Relaxed point defects in SrGeCu2Se4 (P3121)

Each is one defect in a periodic cell, named by the atoms that it adds and removes. Nearby atoms may have rearranged, and its site needn't be the most stable one. Unless it was free, the lattice is the bulk crystal's, which may come from another functional.

One Se vacancy (Cu18Ge9Se35Sr9), relaxed in r2SCAN:
71
Lattice="-9.6768 -5.5869 0 9.6768 -5.5869 0 0 0 16.0356" pbc="T T T"
Se -5.055 -4.943 0.037
Se 1.486 -5.05 0.078
Se 7.872 -4.945 0.066
Ge 2.229 -7.408 0.435
Cu -0.672 -5.084 1.098
Cu 5.733 -5.166 1.236
Cu -7.019 -5.626 1.295
Se 4.92 -2.951 1.834
Se -1.455 -2.952 1.858
Sr -4.551 -2.926 2.541
Sr 1.732 -3.128 2.578
Sr -1.647 -8.578 2.705
Se 0.026 -5.838 3.424
Se 6.561 -5.724 3.482
Se -6.322 -5.535 3.494
Cu -4.957 -7.467 4.02
Cu -1.663 -1.934 4.096
Cu 1.439 -7.328 4.565
Se 0.29 -9.294 5.239
Se 3.654 -7.496 5.27
Ge -7.873 -5.554 5.316
Ge -1.415 -5.595 5.323
Ge 5.047 -5.546 5.31
Se -2.84 -3.682 5.299
Se 3.583 -3.659 5.267
Se 0.413 -1.895 5.313
Se -2.931 -7.433 5.402
Cu -1.719 -9.188 6.584
Cu -4.888 -3.613 6.61
Cu 1.553 -3.621 6.595
Se -6.412 -5.38 7.181
Se 0.089 -5.427 7.164
Se 6.498 -5.404 7.186
Sr 1.733 -8.178 8.031
Sr -4.731 -8.148 8.041
Sr -1.487 -2.558 8.029
Se -1.514 -8.222 8.829
Se 4.939 -8.215 8.834
Se 1.716 -2.635 8.826
Cu -0.688 -6.051 9.423
Cu -7.171 -6.04 9.44
Cu 5.751 -6.046 9.442
Se -5.059 -6.2 10.637
Se 1.41 -6.228 10.644
Se 1.438 -9.878 10.724
Ge -0.927 -9.589 10.695
Se 7.845 -6.209 10.663
Se -1.775 -4.327 10.727
Se 4.667 -4.314 10.728
Ge -4.138 -4 10.691
Ge 2.302 -4.018 10.679
Cu -4.08 -8.001 11.931
Cu 2.324 -8.001 12.046
Cu -0.867 -2.443 11.954
Se -1.8 -8.395 12.548
Se 4.639 -8.402 12.545
Se 1.427 -2.825 12.53
Sr -0.138 -5.647 13.442
Sr 6.152 -5.574 13.399
Sr -6.739 -5.542 13.351
Se -1.809 -2.796 14.19
Se 4.629 -2.743 14.165
Se 1.489 -8.392 14.311
Cu -0.806 -8.78 14.769
Cu 2.361 -3.275 14.752
Cu -4.102 -3.084 14.811
Se 1.414 -1.307 15.854
Ge -4.146 -7.159 16.019
Se -1.775 -6.894 16.01
Se 4.599 -6.812 15.957
Ge -0.947 -1.575 16.024
